Relaxed structures from a DFT study of the reaction PH2* → PH* + H* (decomposition of an adsorbed fragment; the group's H moves to a surface Si atom that is two bonds from its site, and its P atom bonds to a surface Si atom that is two bonds from its site) at the two atoms of one dimer (Si-PH2 and Si-H) on otherwise clean Si(001)-2×1

They can include metastable forms and reference structures, such as a clean host or a free molecule. Learned potentials proposed many of the starting structures, and made any amorphous part.

A slab (H35PSi112), relaxed in r2SCAN+rVV10 with the first 64 atoms held:
148
Lattice="15.3748 0 0 0 15.3748 0 0 0 25" pbc="T T F"
H 1.922 0.789 6
H 5.766 0.789 6
H 9.609 0.789 6
H 13.453 0.789 6
H 1.922 3.055 6
H 5.766 3.055 6
H 9.609 3.055 6
H 13.453 3.055 6
H 1.922 4.633 6
H 5.766 4.633 6
H 9.609 4.633 6
H 13.453 4.633 6
H 1.922 6.899 6
H 5.766 6.899 6
H 9.609 6.899 6
H 13.453 6.899 6
H 1.922 8.476 6
H 5.766 8.476 6
H 9.609 8.476 6
H 13.453 8.476 6
H 1.922 10.742 6
H 5.766 10.742 6
H 9.609 10.742 6
H 13.453 10.742 6
H 1.922 12.32 6
H 5.766 12.32 6
H 9.609 12.32 6
H 13.453 12.32 6
H 1.922 14.586 6
H 5.766 14.586 6
H 9.609 14.586 6
H 13.453 14.586 6
Si 1.922 1.922 6.968
Si 5.766 1.922 6.968
Si 9.609 1.922 6.968
Si 13.453 1.922 6.968
Si 1.922 5.766 6.968
Si 5.766 5.766 6.968
Si 9.609 5.766 6.968
Si 13.453 5.766 6.968
Si 1.922 9.609 6.968
Si 5.766 9.609 6.968
Si 9.609 9.609 6.968
Si 13.453 9.609 6.968
Si 1.922 13.453 6.968
Si 5.766 13.453 6.968
Si 9.609 13.453 6.968
Si 13.453 13.453 6.968
Si 0 1.922 8.327
Si 3.844 1.922 8.327
Si 7.687 1.922 8.327
Si 11.531 1.922 8.327
Si 0 5.766 8.327
Si 3.844 5.766 8.327
Si 7.687 5.766 8.327
Si 11.531 5.766 8.327
Si 0 9.609 8.327
Si 3.844 9.609 8.327
Si 7.687 9.609 8.327
Si 11.531 9.609 8.327
Si 0 13.453 8.327
Si 3.844 13.453 8.327
Si 7.687 13.453 8.327
Si 11.531 13.453 8.327
Si 3.9 0.004 9.687
Si 7.659 0.004 9.699
Si 11.538 0.009 9.72
Si 15.338 0.002 9.692
Si 3.87 3.834 9.677
Si 7.651 3.838 9.683
Si 11.593 3.829 9.653
Si 15.337 3.841 9.672
Si 3.888 7.696 9.661
Si 7.664 7.693 9.672
Si 11.603 7.705 9.668
Si 15.358 7.69 9.684
Si 3.872 11.528 9.699
Si 7.635 11.527 9.698
Si 11.53 11.52 9.701
Si 15.311 11.529 9.68
Si 1.939 -0.001 10.94
Si 1.909 3.843 10.939
Si 9.645 3.797 10.895
Si 1.951 7.69 10.939
Si 9.644 7.74 10.903
Si 1.889 11.532 10.939
Si 9.578 0.026 11.034
Si 9.571 11.495 10.999
Si 5.747 3.815 11.123
Si 13.459 3.841 11.116
Si 5.764 7.71 11.095
Si 13.481 7.698 11.135
Si 13.424 11.524 11.136
Si 5.782 0.01 11.157
Si 13.448 0.004 11.151
Si 5.756 11.525 11.171
Si 9.744 5.765 12.067
Si 1.918 1.922 12.266
Si 1.949 5.766 12.264
Si 1.907 9.61 12.267
Si 9.559 13.431 12.304
Si 1.909 13.453 12.268
Si 9.547 1.983 12.373
Si 5.734 5.774 12.439
Si 9.554 9.569 12.354
Si 13.46 1.939 12.549
Si 13.503 5.76 12.511
Si 13.446 13.447 12.545
Si 5.777 1.929 12.593
Si 5.759 9.582 12.571
Si 13.435 9.609 12.559
Si 5.756 13.462 12.566
Si 7.875 5.766 13.376
Si 11.457 5.774 13.685
Si 3.729 1.81 13.801
Si 0.11 2.041 13.805
Si 11.442 1.999 13.827
Si 0.132 5.658 13.79
Si 3.769 5.875 13.799
Si 3.722 9.498 13.799
Si 11.395 9.589 13.81
Si 0.093 9.717 13.806
Si 0.094 13.344 13.804
Si 11.41 13.4 13.785
Si 7.77 13.487 13.839
Si 3.722 13.564 13.804
Si 7.739 9.487 13.917
Si 7.76 1.995 13.954
Si 0.975 0.002 14.537
Si 2.868 3.848 14.53
Si 0.995 7.691 14.533
Si 2.847 11.53 14.538
Si 10.494 0.018 14.575
Si 10.742 3.937 14.929
Si 8.402 7.388 14.948
Si 8.358 4.134 14.954
Si 10.795 7.623 14.967
Si 8.364 11.502 14.97
Si 10.758 11.504 15.031
Si 8.288 0.02 15.173
Si 3.196 0.001 15.263
Si 0.645 3.855 15.263
Si 3.221 7.685 15.261
Si 0.622 11.53 15.262
H 6.433 5.793 16.22
H 11.331 7.552 16.358
H 11.306 11.531 16.417
P 7.807 5.775 16.614

A slab (H35PSi112), relaxed in r2SCAN+rVV10 with the first 64 atoms held:
148
Lattice="15.3748 0 0 0 15.3748 0 0 0 25" pbc="T T F"
H 1.922 0.789 6
H 5.766 0.789 6
H 9.609 0.789 6
H 13.453 0.789 6
H 1.922 3.055 6
H 5.766 3.055 6
H 9.609 3.055 6
H 13.453 3.055 6
H 1.922 4.633 6
H 5.766 4.633 6
H 9.609 4.633 6
H 13.453 4.633 6
H 1.922 6.899 6
H 5.766 6.899 6
H 9.609 6.899 6
H 13.453 6.899 6
H 1.922 8.476 6
H 5.766 8.476 6
H 9.609 8.476 6
H 13.453 8.476 6
H 1.922 10.742 6
H 5.766 10.742 6
H 9.609 10.742 6
H 13.453 10.742 6
H 1.922 12.32 6
H 5.766 12.32 6
H 9.609 12.32 6
H 13.453 12.32 6
H 1.922 14.586 6
H 5.766 14.586 6
H 9.609 14.586 6
H 13.453 14.586 6
Si 1.922 1.922 6.968
Si 5.766 1.922 6.968
Si 9.609 1.922 6.968
Si 13.453 1.922 6.968
Si 1.922 5.766 6.968
Si 5.766 5.766 6.968
Si 9.609 5.766 6.968
Si 13.453 5.766 6.968
Si 1.922 9.609 6.968
Si 5.766 9.609 6.968
Si 9.609 9.609 6.968
Si 13.453 9.609 6.968
Si 1.922 13.453 6.968
Si 5.766 13.453 6.968
Si 9.609 13.453 6.968
Si 13.453 13.453 6.968
Si 0 1.922 8.327
Si 3.844 1.922 8.327
Si 7.687 1.922 8.327
Si 11.531 1.922 8.327
Si 0 5.766 8.327
Si 3.844 5.766 8.327
Si 7.687 5.766 8.327
Si 11.531 5.766 8.327
Si 0 9.609 8.327
Si 3.844 9.609 8.327
Si 7.687 9.609 8.327
Si 11.531 9.609 8.327
Si 0 13.453 8.327
Si 3.844 13.453 8.327
Si 7.687 13.453 8.327
Si 11.531 13.453 8.327
Si 3.907 0.003 9.687
Si 7.682 0.011 9.711
Si 11.553 0.011 9.722
Si 3.862 3.835 9.671
Si 7.637 3.839 9.674
Si 11.583 3.826 9.656
Si 15.334 3.838 9.669
Si 3.888 7.696 9.663
Si 7.655 7.691 9.664
Si 11.599 7.704 9.668
Si 15.358 7.691 9.68
Si 3.87 11.526 9.701
Si 7.639 11.527 9.7
Si 11.531 11.523 9.705
Si 15.308 11.53 9.682
Si 15.342 15.373 9.693
Si 1.905 3.842 10.939
Si 9.622 3.808 10.888
Si 1.949 7.692 10.939
Si 9.632 7.769 10.891
Si 1.888 11.531 10.943
Si 1.945 15.367 10.938
Si 9.572 11.507 11.005
Si 9.612 0.033 11.059
Si 5.736 3.824 11.114
Si 13.455 3.827 11.112
Si 5.765 7.721 11.097
Si 13.484 7.708 11.129
Si 13.426 11.523 11.143
Si 5.756 11.516 11.168
Si 5.795 15.373 11.155
Si 13.459 15.352 11.163
Si 9.709 5.785 12.037
Si 1.921 1.917 12.257
Si 1.944 5.766 12.26
Si 1.91 9.609 12.273
Si 9.624 13.438 12.329
Si 1.915 13.451 12.274
Si 9.562 2.02 12.404
Si 5.716 5.78 12.435
Si 9.576 9.576 12.362
Si 13.484 1.922 12.544
Si 13.524 5.758 12.478
Si 5.747 1.93 12.571
Si 5.783 9.584 12.589
Si 13.419 9.608 12.565
Si 13.424 13.427 12.579
Si 5.765 13.45 12.564
Si 7.856 5.79 13.375
Si 11.471 5.807 13.62
Si 3.719 1.806 13.803
Si 0.125 2.027 13.804
Si 0.132 5.658 13.788
Si 3.758 5.878 13.8
Si 3.733 9.497 13.796
Si 0.086 9.718 13.803
Si 11.393 9.658 13.829
Si 0.093 13.332 13.807
Si 11.404 13.298 13.85
Si 7.79 13.361 13.816
Si 3.732 13.557 13.805
Si 11.497 1.851 13.873
Si 7.776 9.524 13.933
Si 7.703 2.062 13.95
Si 2.861 3.848 14.525
Si 0.99 7.696 14.529
Si 2.855 11.525 14.541
Si 0.984 15.358 14.538
Si 8.591 0.016 14.635
Si 10.662 3.871 14.579
Si 8.428 7.406 14.935
Si 10.818 7.637 14.941
Si 8.338 4.162 14.959
Si 10.833 15.299 14.986
Si 8.521 11.471 15.086
Si 0.64 3.849 15.258
Si 3.215 7.689 15.26
Si 0.631 11.523 15.262
Si 10.931 11.468 15.287
Si 3.207 15.368 15.268
H 6.515 5.792 16.314
H 11.344 7.499 16.333
H 7.86 11.552 16.423
P 7.907 5.804 16.637

A slab (H35PSi112), relaxed in r2SCAN+rVV10 with the first 64 atoms held:
148
Lattice="15.3748 0 0 0 15.3748 0 0 0 25" pbc="T T F"
H 1.922 0.789 6
H 5.766 0.789 6
H 9.609 0.789 6
H 13.453 0.789 6
H 1.922 3.055 6
H 5.766 3.055 6
H 9.609 3.055 6
H 13.453 3.055 6
H 1.922 4.633 6
H 5.766 4.633 6
H 9.609 4.633 6
H 13.453 4.633 6
H 1.922 6.899 6
H 5.766 6.899 6
H 9.609 6.899 6
H 13.453 6.899 6
H 1.922 8.476 6
H 5.766 8.476 6
H 9.609 8.476 6
H 13.453 8.476 6
H 1.922 10.742 6
H 5.766 10.742 6
H 9.609 10.742 6
H 13.453 10.742 6
H 1.922 12.32 6
H 5.766 12.32 6
H 9.609 12.32 6
H 13.453 12.32 6
H 1.922 14.586 6
H 5.766 14.586 6
H 9.609 14.586 6
H 13.453 14.586 6
Si 1.922 1.922 6.968
Si 5.766 1.922 6.968
Si 9.609 1.922 6.968
Si 13.453 1.922 6.968
Si 1.922 5.766 6.968
Si 5.766 5.766 6.968
Si 9.609 5.766 6.968
Si 13.453 5.766 6.968
Si 1.922 9.609 6.968
Si 5.766 9.609 6.968
Si 9.609 9.609 6.968
Si 13.453 9.609 6.968
Si 1.922 13.453 6.968
Si 5.766 13.453 6.968
Si 9.609 13.453 6.968
Si 13.453 13.453 6.968
Si 0 1.922 8.327
Si 3.844 1.922 8.327
Si 7.687 1.922 8.327
Si 11.531 1.922 8.327
Si 0 5.766 8.327
Si 3.844 5.766 8.327
Si 7.687 5.766 8.327
Si 11.531 5.766 8.327
Si 0 9.609 8.327
Si 3.844 9.609 8.327
Si 7.687 9.609 8.327
Si 11.531 9.609 8.327
Si 0 13.453 8.327
Si 3.844 13.453 8.327
Si 7.687 13.453 8.327
Si 11.531 13.453 8.327
Si 3.91 0 9.688
Si 7.683 0.012 9.715
Si 11.562 0.011 9.716
Si 3.857 3.835 9.669
Si 7.632 3.838 9.671
Si 11.585 3.826 9.655
Si 15.33 3.837 9.67
Si 3.892 7.697 9.664
Si 7.659 7.693 9.669
Si 11.607 7.703 9.661
Si 15.363 7.691 9.679
Si 3.866 11.527 9.7
Si 7.629 11.528 9.701
Si 11.516 11.526 9.713
Si 15.301 11.53 9.685
Si 15.346 15.373 9.69
Si 1.901 3.84 10.938
Si 9.62 3.814 10.879
Si 1.953 7.692 10.939
Si 9.644 7.782 10.885
Si 1.882 11.529 10.94
Si 1.947 15.366 10.938
Si 9.625 0.031 11.049
Si 9.552 11.524 11.018
Si 5.731 3.819 11.11
Si 13.452 3.82 11.116
Si 5.767 7.724 11.104
Si 13.487 7.705 11.123
Si 13.414 11.524 11.148
Si 5.746 11.515 11.17
Si 5.796 15.361 11.161
Si 13.465 15.352 11.156
Si 9.701 5.794 12.027
Si 1.917 1.916 12.258
Si 1.942 5.764 12.259
Si 1.911 9.609 12.273
Si 1.91 13.449 12.273
Si 9.583 13.461 12.35
Si 9.564 2.029 12.39
Si 5.712 5.774 12.429
Si 9.543 9.582 12.362
Si 13.472 1.912 12.548
Si 13.523 5.756 12.476
Si 5.742 1.923 12.562
Si 5.792 9.588 12.596
Si 13.423 9.602 12.562
Si 5.771 13.44 12.578
Si 13.417 13.433 12.58
Si 7.848 5.783 13.37
Si 11.464 5.784 13.607
Si 3.717 1.803 13.802
Si 0.118 2.023 13.803
Si 0.13 5.655 13.788
Si 3.756 5.874 13.799
Si 3.735 9.499 13.798
Si 11.384 9.589 13.81
Si 0.087 9.714 13.803
Si 0.088 13.334 13.807
Si 11.384 13.402 13.838
Si 3.728 13.551 13.804
Si 11.484 1.781 13.879
Si 7.707 2.024 13.923
Si 7.762 13.275 13.889
Si 7.777 9.591 13.95
Si 2.858 3.845 14.525
Si 10.663 3.823 14.533
Si 0.992 7.692 14.53
Si 2.847 11.522 14.544
Si 0.984 15.357 14.539
Si 8.602 15.329 14.606
Si 8.343 4.129 14.93
Si 8.387 7.417 14.925
Si 10.777 7.599 14.94
Si 10.706 11.481 15.06
Si 10.851 15.301 15.152
Si 0.636 3.845 15.257
Si 3.217 7.686 15.257
Si 0.622 11.522 15.262
Si 3.206 15.364 15.265
Si 8.283 11.46 15.356
H 6.514 5.736 16.304
H 11.327 7.481 16.322
H 11.388 11.479 16.389
P 7.909 5.763 16.615

A slab (H35PSi112), relaxed in r2SCAN+rVV10 with the first 64 atoms held:
148
Lattice="15.3748 0 0 0 15.3748 0 0 0 25" pbc="T T F"
H 1.922 0.789 6
H 5.766 0.789 6
H 9.609 0.789 6
H 13.453 0.789 6
H 1.922 3.055 6
H 5.766 3.055 6
H 9.609 3.055 6
H 13.453 3.055 6
H 1.922 4.633 6
H 5.766 4.633 6
H 9.609 4.633 6
H 13.453 4.633 6
H 1.922 6.899 6
H 5.766 6.899 6
H 9.609 6.899 6
H 13.453 6.899 6
H 1.922 8.476 6
H 5.766 8.476 6
H 9.609 8.476 6
H 13.453 8.476 6
H 1.922 10.742 6
H 5.766 10.742 6
H 9.609 10.742 6
H 13.453 10.742 6
H 1.922 12.32 6
H 5.766 12.32 6
H 9.609 12.32 6
H 13.453 12.32 6
H 1.922 14.586 6
H 5.766 14.586 6
H 9.609 14.586 6
H 13.453 14.586 6
Si 1.922 1.922 6.968
Si 5.766 1.922 6.968
Si 9.609 1.922 6.968
Si 13.453 1.922 6.968
Si 1.922 5.766 6.968
Si 5.766 5.766 6.968
Si 9.609 5.766 6.968
Si 13.453 5.766 6.968
Si 1.922 9.609 6.968
Si 5.766 9.609 6.968
Si 9.609 9.609 6.968
Si 13.453 9.609 6.968
Si 1.922 13.453 6.968
Si 5.766 13.453 6.968
Si 9.609 13.453 6.968
Si 13.453 13.453 6.968
Si 0 1.922 8.327
Si 3.844 1.922 8.327
Si 7.687 1.922 8.327
Si 11.531 1.922 8.327
Si 0 5.766 8.327
Si 3.844 5.766 8.327
Si 7.687 5.766 8.327
Si 11.531 5.766 8.327
Si 0 9.609 8.327
Si 3.844 9.609 8.327
Si 7.687 9.609 8.327
Si 11.531 9.609 8.327
Si 0 13.453 8.327
Si 3.844 13.453 8.327
Si 7.687 13.453 8.327
Si 11.531 13.453 8.327
Si 15.341 -0.001 9.694
Si 3.867 3.848 9.697
Si 7.63 3.85 9.699
Si 15.306 3.844 9.685
Si 11.522 3.853 9.708
Si 3.898 7.678 9.668
Si 7.668 7.682 9.673
Si 11.615 7.672 9.661
Si 15.365 7.685 9.683
Si 3.857 11.539 9.674
Si 7.635 11.534 9.673
Si 11.58 11.549 9.661
Si 15.323 11.535 9.677
Si 3.905 15.372 9.69
Si 7.668 15.371 9.697
Si 11.56 15.364 9.711
Si 1.943 0.002 10.94
Si 1.888 3.843 10.942
Si 9.657 7.643 10.888
Si 1.957 7.685 10.941
Si 1.897 11.533 10.941
Si 9.616 11.577 10.888
Si 9.56 3.878 11.01
Si 9.604 15.346 11.01
Si 13.415 3.841 11.146
Si 5.776 7.659 11.11
Si 13.489 7.681 11.131
Si 13.445 11.546 11.13
Si 5.735 11.55 11.112
Si 5.749 3.856 11.168
Si 5.795 15.369 11.159
Si 13.458 15.369 11.162
Si 9.746 9.611 12.064
Si 1.917 1.922 12.271
Si 9.584 1.925 12.302
Si 1.916 5.764 12.27
Si 1.948 9.609 12.266
Si 1.911 13.455 12.267
Si 9.541 5.822 12.35
Si 5.738 9.604 12.445
Si 9.581 13.402 12.351
Si 13.501 9.614 12.511
Si 5.76 1.922 12.564
Si 13.435 1.924 12.567
Si 5.778 5.785 12.593
Si 13.452 5.767 12.552
Si 5.764 13.438 12.574
Si 13.426 13.445 12.578
Si 7.884 9.594 13.381
Si 11.452 9.618 13.681
Si 3.73 1.818 13.81
Si 11.403 1.827 13.829
Si 0.1 2.026 13.806
Si 7.776 2.018 13.837
Si 0.104 5.656 13.811
Si 11.418 5.833 13.805
Si 3.73 5.877 13.804
Si 3.769 9.503 13.801
Si 0.13 9.715 13.791
Si 0.098 13.34 13.805
Si 11.384 13.47 13.847
Si 3.725 13.565 13.799
Si 7.77 5.821 13.948
Si 7.744 13.295 13.926
Si 2.852 3.848 14.547
Si 0.999 7.685 14.537
Si 2.864 11.528 14.529
Si 0.985 15.37 14.539
Si 10.483 3.843 14.572
Si 8.662 15.354 14.596
Si 10.775 7.778 14.973
Si 8.382 7.96 14.952
Si 8.433 11.205 14.956
Si 10.821 11.47 14.973
Si 8.276 3.875 15.245
Si 10.881 15.349 15.219
Si 3.209 0 15.266
Si 0.626 3.839 15.264
Si 3.225 7.692 15.262
Si 0.642 11.524 15.258
H 6.448 9.607 16.218
H 11.329 7.83 16.357
H 11.341 11.371 16.369
P 7.82 9.596 16.62

A slab (H35PSi112), relaxed in r2SCAN+rVV10 with the first 64 atoms held:
148
Lattice="15.3748 0 0 0 15.3748 0 0 0 25" pbc="T T F"
H 1.922 0.789 6
H 5.766 0.789 6
H 9.609 0.789 6
H 13.453 0.789 6
H 1.922 3.055 6
H 5.766 3.055 6
H 9.609 3.055 6
H 13.453 3.055 6
H 1.922 4.633 6
H 5.766 4.633 6
H 9.609 4.633 6
H 13.453 4.633 6
H 1.922 6.899 6
H 5.766 6.899 6
H 9.609 6.899 6
H 13.453 6.899 6
H 1.922 8.476 6
H 5.766 8.476 6
H 9.609 8.476 6
H 13.453 8.476 6
H 1.922 10.742 6
H 5.766 10.742 6
H 9.609 10.742 6
H 13.453 10.742 6
H 1.922 12.32 6
H 5.766 12.32 6
H 9.609 12.32 6
H 13.453 12.32 6
H 1.922 14.586 6
H 5.766 14.586 6
H 9.609 14.586 6
H 13.453 14.586 6
Si 1.922 1.922 6.968
Si 5.766 1.922 6.968
Si 9.609 1.922 6.968
Si 13.453 1.922 6.968
Si 1.922 5.766 6.968
Si 5.766 5.766 6.968
Si 9.609 5.766 6.968
Si 13.453 5.766 6.968
Si 1.922 9.609 6.968
Si 5.766 9.609 6.968
Si 9.609 9.609 6.968
Si 13.453 9.609 6.968
Si 1.922 13.453 6.968
Si 5.766 13.453 6.968
Si 9.609 13.453 6.968
Si 13.453 13.453 6.968
Si 0 1.922 8.327
Si 3.844 1.922 8.327
Si 7.687 1.922 8.327
Si 11.531 1.922 8.327
Si 0 5.766 8.327
Si 3.844 5.766 8.327
Si 7.687 5.766 8.327
Si 11.531 5.766 8.327
Si 0 9.609 8.327
Si 3.844 9.609 8.327
Si 7.687 9.609 8.327
Si 11.531 9.609 8.327
Si 0 13.453 8.327
Si 3.844 13.453 8.327
Si 7.687 13.453 8.327
Si 11.531 13.453 8.327
Si 15.342 -0.001 9.692
Si 3.868 3.848 9.697
Si 7.63 3.85 9.699
Si 15.306 3.843 9.683
Si 11.521 3.853 9.708
Si 3.897 7.678 9.667
Si 7.668 7.683 9.674
Si 11.614 7.672 9.662
Si 15.366 7.685 9.682
Si 3.856 11.539 9.673
Si 7.635 11.534 9.674
Si 11.579 11.548 9.662
Si 15.324 11.535 9.676
Si 3.906 15.372 9.69
Si 7.668 15.371 9.698
Si 11.56 15.364 9.711
Si 1.943 0.001 10.94
Si 1.887 3.842 10.94
Si 9.657 7.646 10.892
Si 1.957 7.685 10.942
Si 1.898 11.531 10.942
Si 9.615 11.576 10.893
Si 9.559 3.88 11.011
Si 9.603 15.346 11.01
Si 13.416 3.84 11.143
Si 5.774 7.658 11.108
Si 13.49 7.682 11.13
Si 13.446 11.546 11.129
Si 5.733 11.552 11.111
Si 5.749 3.856 11.17
Si 5.795 15.37 11.16
Si 13.459 15.369 11.159
Si 9.75 9.611 12.076
Si 1.912 1.921 12.269
Si 9.583 1.926 12.302
Si 1.915 5.763 12.268
Si 1.953 9.608 12.269
Si 1.912 13.454 12.266
Si 9.541 5.824 12.353
Si 5.732 9.604 12.441
Si 9.581 13.403 12.353
Si 13.455 5.766 12.547
Si 13.507 9.614 12.509
Si 5.76 1.922 12.567
Si 13.436 1.923 12.564
Si 5.777 5.784 12.594
Si 5.764 13.438 12.574
Si 13.429 13.445 12.575
Si 7.875 9.595 13.376
Si 11.461 9.618 13.686
Si 3.725 1.815 13.807
Si 11.404 1.826 13.826
Si 0.096 2.025 13.806
Si 7.777 2.02 13.841
Si 0.104 5.655 13.809
Si 11.425 5.832 13.802
Si 3.728 5.875 13.803
Si 3.772 9.501 13.807
Si 0.133 9.716 13.791
Si 0.099 13.339 13.805
Si 11.39 13.475 13.845
Si 3.725 13.564 13.799
Si 7.768 5.826 13.95
Si 7.743 13.294 13.927
Si 2.845 3.847 14.542
Si 1.001 7.684 14.533
Si 2.868 11.526 14.534
Si 0.983 15.369 14.539
Si 10.492 3.842 14.571
Si 8.666 15.354 14.594
Si 10.788 7.775 14.974
Si 8.395 7.96 14.953
Si 8.45 11.206 14.958
Si 10.838 11.475 14.973
Si 8.287 3.879 15.247
Si 10.886 15.351 15.221
Si 3.207 -0.001 15.266
Si 0.621 3.839 15.266
Si 3.224 7.689 15.263
Si 0.643 11.523 15.259
H 11.333 7.82 16.362
P 7.557 9.605 16.407
H 11.35 11.381 16.372
H 8.416 9.599 17.543
